Relaxed structures: F-43m InP(110) on Fm-3m LuN(100)

4 cells of InP(110) on 9 of LuN(100), with [1-11] along [011]; the film is strained by +4.1% and −1.9% in the plane and −0.9% along its normal. The learned potential PET-MAD placed the film on the substrate, for up to three pairs of terminations. DFT then relaxed up to 6 Å on each side of the interface, with the rest of the substrate held and the rest of the film rigid, and the same atoms of each slab alone.

The interface (44 In, 90 Lu, 90 N and 44 P atoms), relaxed in r2SCAN+rVV10:
268
Lattice="-10.0038 0 0 -3.3346 -10.0038 0 0 0 60.48" pbc="T T F"
Lu -11.67 -8.336 7.912
Lu -8.335 -8.336 7.912
Lu -5.001 -8.336 7.912
N -10.003 -6.669 7.912
N -6.668 -6.669 7.912
N -3.334 -6.669 7.912
Lu -8.335 -5.002 7.912
Lu -5.001 -5.002 7.912
Lu -1.666 -5.002 7.912
N -10.003 -3.334 7.912
N -6.668 -3.334 7.912
N -3.334 -3.334 7.912
Lu -8.335 -1.667 7.912
Lu -5.001 -1.667 7.912
Lu -1.666 -1.667 7.912
N -6.668 0.001 7.912
N -3.334 0.001 7.912
N 0.001 0.001 7.912
N -11.671 -8.334 10.193
N -8.337 -8.334 10.193
N -5.002 -8.334 10.193
Lu -10.002 -6.67 10.212
Lu -6.668 -6.67 10.212
Lu -3.333 -6.67 10.212
N -8.337 -5 10.193
N -5.002 -5 10.193
N -1.667 -5 10.193
Lu -10.002 -3.336 10.212
Lu -6.668 -3.336 10.212
Lu -3.333 -3.336 10.212
N -8.337 -1.665 10.193
N -5.002 -1.665 10.193
N -1.667 -1.665 10.193
Lu -10.002 -0.001 10.212
Lu -6.668 -0.001 10.212
Lu -3.333 -0.001 10.212
Lu -11.671 -8.336 12.553
Lu -8.336 -8.336 12.553
Lu -5.002 -8.336 12.553
N -10.004 -6.669 12.553
N -6.669 -6.669 12.553
N -3.335 -6.669 12.553
Lu -8.336 -5.002 12.553
Lu -5.002 -5.002 12.553
Lu -1.667 -5.002 12.553
N -10.004 -3.335 12.553
N -6.669 -3.335 12.553
N -3.335 -3.335 12.553
Lu -8.336 -1.667 12.553
Lu -5.002 -1.667 12.553
Lu -1.667 -1.667 12.553
N -6.669 0 12.553
N -3.335 0 12.553
N 0 0 12.553
N -11.671 -8.336 14.911
N -8.336 -8.336 14.911
N -5.002 -8.336 14.911
Lu -10.004 -6.669 14.911
Lu -6.669 -6.669 14.911
Lu -3.335 -6.669 14.911
N -8.336 -5.002 14.911
N -5.002 -5.002 14.911
N -1.667 -5.002 14.911
Lu -10.004 -3.335 14.911
Lu -6.669 -3.335 14.911
Lu -3.335 -3.335 14.911
N -8.336 -1.667 14.911
N -5.002 -1.667 14.911
N -1.667 -1.667 14.911
Lu -6.669 0 14.911
Lu -3.335 0 14.911
Lu 0 0 14.911
Lu -11.671 -8.336 17.269
Lu -8.336 -8.336 17.269
Lu -5.002 -8.336 17.269
N -10.004 -6.669 17.269
N -6.669 -6.669 17.269
N -3.335 -6.669 17.269
Lu -8.336 -5.002 17.269
Lu -5.002 -5.002 17.269
Lu -1.667 -5.002 17.269
N -10.004 -3.335 17.269
N -6.669 -3.335 17.269
N -3.335 -3.335 17.269
Lu -8.336 -1.667 17.269
Lu -5.002 -1.667 17.269
Lu -1.667 -1.667 17.269
N -6.669 0 17.269
N -3.335 0 17.269
N 0 0 17.269
N -11.671 -8.336 19.627
N -8.336 -8.336 19.627
N -5.002 -8.336 19.627
Lu -10.004 -6.669 19.627
Lu -6.669 -6.669 19.627
Lu -3.335 -6.669 19.627
N -8.336 -5.002 19.627
N -5.002 -5.002 19.627
N -1.667 -5.002 19.627
Lu -10.004 -3.335 19.627
Lu -6.669 -3.335 19.627
Lu -3.335 -3.335 19.627
N -8.336 -1.667 19.627
N -5.002 -1.667 19.627
N -1.667 -1.667 19.627
Lu -6.669 0 19.627
Lu -3.335 0 19.627
Lu 0 0 19.627
Lu -11.671 -8.336 21.984
Lu -8.336 -8.336 21.984
Lu -5.002 -8.336 21.984
N -10.004 -6.669 21.984
N -6.669 -6.669 21.984
N -3.335 -6.669 21.984
Lu -8.336 -5.002 21.984
Lu -5.002 -5.002 21.984
Lu -1.667 -5.002 21.984
N -10.004 -3.335 21.984
N -6.669 -3.335 21.984
N -3.335 -3.335 21.984
Lu -8.336 -1.667 21.984
Lu -5.002 -1.667 21.984
Lu -1.667 -1.667 21.984
N -6.669 0 21.984
N -3.335 0 21.984
N 0 0 21.984
N -11.671 -8.336 24.342
N -8.336 -8.336 24.342
N -5.002 -8.336 24.342
Lu -10.004 -6.669 24.342
Lu -6.669 -6.669 24.342
Lu -3.335 -6.669 24.342
N -8.336 -5.002 24.342
N -5.002 -5.002 24.342
N -1.667 -5.002 24.342
Lu -10.004 -3.335 24.342
Lu -6.669 -3.335 24.342
Lu -3.335 -3.335 24.342
N -8.336 -1.667 24.342
N -5.002 -1.667 24.342
N -1.667 -1.667 24.342
Lu -6.669 0 24.342
Lu -3.335 0 24.342
Lu 0 0 24.342
N -3.331 -9.979 26.667
Lu -11.679 -8.339 26.687
Lu -8.345 -8.323 26.714
Lu -5 -8.34 26.689
N -6.686 -6.651 26.73
N -3.338 -6.686 26.687
N -9.993 -6.648 26.691
Lu -11.667 -5.003 26.687
Lu -8.354 -5.013 26.705
Lu -5.019 -4.994 26.691
N -10.004 -3.35 26.707
N -6.673 -3.33 26.725
N -3.349 -3.302 26.701
Lu -8.343 -1.654 26.7
Lu -5.011 -1.673 26.681
Lu -1.684 -1.661 26.681
N -6.663 -0.016 26.734
N -3.355 -0.02 26.713
N -8.28 -8.377 28.912
N -11.671 -8.291 28.921
N -4.918 -5.014 28.857
N -8.332 -1.69 28.936
N -1.624 -1.613 28.867
Lu -6.665 -9.995 28.995
N -5.039 -8.342 29.011
Lu -3.346 -6.654 28.953
N -1.684 -5.007 28.962
Lu -10.054 -3.27 28.987
Lu -6.715 -3.344 29.029
Lu -0.001 -0.004 29.032
Lu -10.043 -9.958 29.052
Lu -10.048 -6.682 29.059
Lu -6.633 -6.693 29.081
N -8.415 -4.956 29.142
Lu -3.298 -3.394 29.053
N -5.088 -1.679 29.266
P -6.04 -4.7 31.621
In -5.171 -2.167 31.598
P -9.477 -7.25 31.746
In -8.53 -4.888 31.652
P -2.657 -2.202 31.691
P -12.73 -9.66 31.771
In -5.17 -9.839 32.164
In -11.886 -7.348 32.262
P -9.52 -3.431 33.654
P -6.155 -0.905 33.667
In -8.739 -8.452 33.844
P -6.206 -8.281 33.84
In -5.468 -5.774 33.819
In -8.699 -1.004 33.805
P -2.926 -5.779 33.897
In -2.054 -3.349 33.854
P -12.831 -9.637 35.848
In -8.761 -4.622 35.814
In -5.399 -2.113 35.826
In -5.37 -9.623 35.891
In -12.066 -7.161 35.903
P -9.526 -7.109 35.874
P -6.222 -4.563 35.916
P -2.855 -2.068 35.903
In -8.734 -8.387 37.933
P -6.194 -8.352 37.933
In -5.399 -5.886 37.933
P -2.86 -5.851 37.933
In -2.064 -3.385 37.933
P -9.529 -3.35 37.933
In -8.734 -0.884 37.933
P -6.194 -0.849 37.933
P -12.863 -9.602 39.995
In -5.399 -9.637 39.995
In -12.068 -7.136 39.995
P -9.529 -7.101 39.995
In -8.734 -4.635 39.995
P -6.194 -4.6 39.995
In -5.399 -2.134 39.995
P -2.86 -2.099 39.995
In -8.734 -8.387 42.057
P -6.194 -8.352 42.057
In -5.399 -5.886 42.057
P -2.86 -5.851 42.057
In -2.064 -3.385 42.057
P -9.529 -3.35 42.057
In -8.734 -0.884 42.057
P -6.194 -0.849 42.057
P -12.863 -9.602 44.119
In -5.399 -9.637 44.12
In -12.068 -7.136 44.12
P -9.529 -7.101 44.119
In -8.734 -4.635 44.12
P -6.194 -4.6 44.119
In -5.399 -2.134 44.12
P -2.86 -2.099 44.119
In -8.734 -8.387 46.182
P -6.194 -8.352 46.181
In -5.399 -5.886 46.182
P -2.86 -5.851 46.181
In -2.064 -3.385 46.182
P -9.529 -3.35 46.181
In -8.734 -0.884 46.182
P -6.194 -0.849 46.181
In -5.391 -9.655 48.209
In -12.06 -7.154 48.209
In -8.726 -4.653 48.209
In -5.391 -2.152 48.209
P -12.848 -9.626 48.265
P -9.514 -7.125 48.265
P -6.179 -4.625 48.265
P -2.844 -2.124 48.265
P -6.187 -8.352 50.289
P -2.852 -5.851 50.289
P -9.521 -3.35 50.289
P -6.187 -0.849 50.289
In -8.717 -8.391 50.378
In -5.382 -5.89 50.378
In -2.047 -3.389 50.378
In -8.717 -0.888 50.378
In -5.18 -9.998 51.906
In -11.85 -7.497 51.906
In -8.515 -4.996 51.906
In -5.18 -2.495 51.906
P -12.78 -9.741 52.566
P -9.445 -7.24 52.566
P -6.111 -4.739 52.566
P -2.776 -2.238 52.566

The strained slab of F-43m InP(110) alone (44 In and 44 P atoms), relaxed in r2SCAN+rVV10:
88
Lattice="-10.0038 0 0 -3.3346 -10.0038 0 0 0 34.56" pbc="T T F"
P -12.828 -9.726 6.758
P -9.494 -7.225 6.758
P -6.159 -4.724 6.758
P -2.825 -2.222 6.758
In -5.23 -9.978 7.421
In -11.899 -7.477 7.421
In -8.565 -4.976 7.421
In -5.23 -2.475 7.421
In -8.782 -8.369 8.944
In -5.448 -5.868 8.944
In -2.113 -3.367 8.944
In -8.782 -0.866 8.944
P -6.245 -8.333 9.046
P -2.91 -5.831 9.046
P -9.58 -3.33 9.045
P -6.245 -0.829 9.046
P -12.904 -9.609 11.07
In -5.448 -9.638 11.121
In -12.117 -7.137 11.12
P -9.57 -7.108 11.071
In -8.783 -4.636 11.12
P -6.235 -4.608 11.07
In -5.448 -2.135 11.12
P -2.901 -2.107 11.07
In -8.79 -8.37 13.156
P -6.25 -8.335 13.156
In -5.455 -5.869 13.156
P -2.916 -5.834 13.156
In -2.121 -3.368 13.156
P -9.585 -3.333 13.156
In -8.79 -0.867 13.156
P -6.25 -0.832 13.156
P -12.92 -9.585 15.218
In -5.455 -9.62 15.218
In -12.124 -7.119 15.218
P -9.585 -7.084 15.218
In -8.79 -4.619 15.218
P -6.25 -4.583 15.218
In -5.455 -2.118 15.218
P -2.916 -2.083 15.218
In -8.79 -8.37 17.28
P -6.25 -8.335 17.28
In -5.455 -5.869 17.28
P -2.916 -5.834 17.28
In -2.121 -3.368 17.28
P -9.585 -3.333 17.28
In -8.79 -0.867 17.28
P -6.25 -0.832 17.28
P -12.92 -9.585 19.342
In -5.455 -9.62 19.342
In -12.124 -7.119 19.342
P -9.585 -7.084 19.342
In -8.79 -4.619 19.342
P -6.25 -4.583 19.342
In -5.455 -2.118 19.342
P -2.916 -2.083 19.342
In -8.79 -8.37 21.405
P -6.25 -8.335 21.404
In -5.455 -5.869 21.405
P -2.916 -5.834 21.404
In -2.121 -3.368 21.405
P -9.585 -3.333 21.404
In -8.79 -0.867 21.405
P -6.25 -0.832 21.404
In -5.447 -9.638 23.431
In -12.116 -7.137 23.431
In -8.782 -4.636 23.431
In -5.447 -2.135 23.431
P -12.904 -9.61 23.488
P -9.57 -7.109 23.488
P -6.235 -4.608 23.488
P -2.901 -2.107 23.488
P -6.243 -8.335 25.511
P -2.908 -5.834 25.511
P -9.577 -3.333 25.511
P -6.243 -0.832 25.511
In -8.773 -8.374 25.601
In -5.438 -5.873 25.601
In -2.104 -3.372 25.601
In -8.773 -0.871 25.601
In -5.237 -9.981 27.129
In -11.906 -7.48 27.129
In -8.571 -4.979 27.129
In -5.237 -2.478 27.129
P -12.836 -9.724 27.789
P -9.502 -7.223 27.789
P -6.167 -4.722 27.789
P -2.832 -2.221 27.789
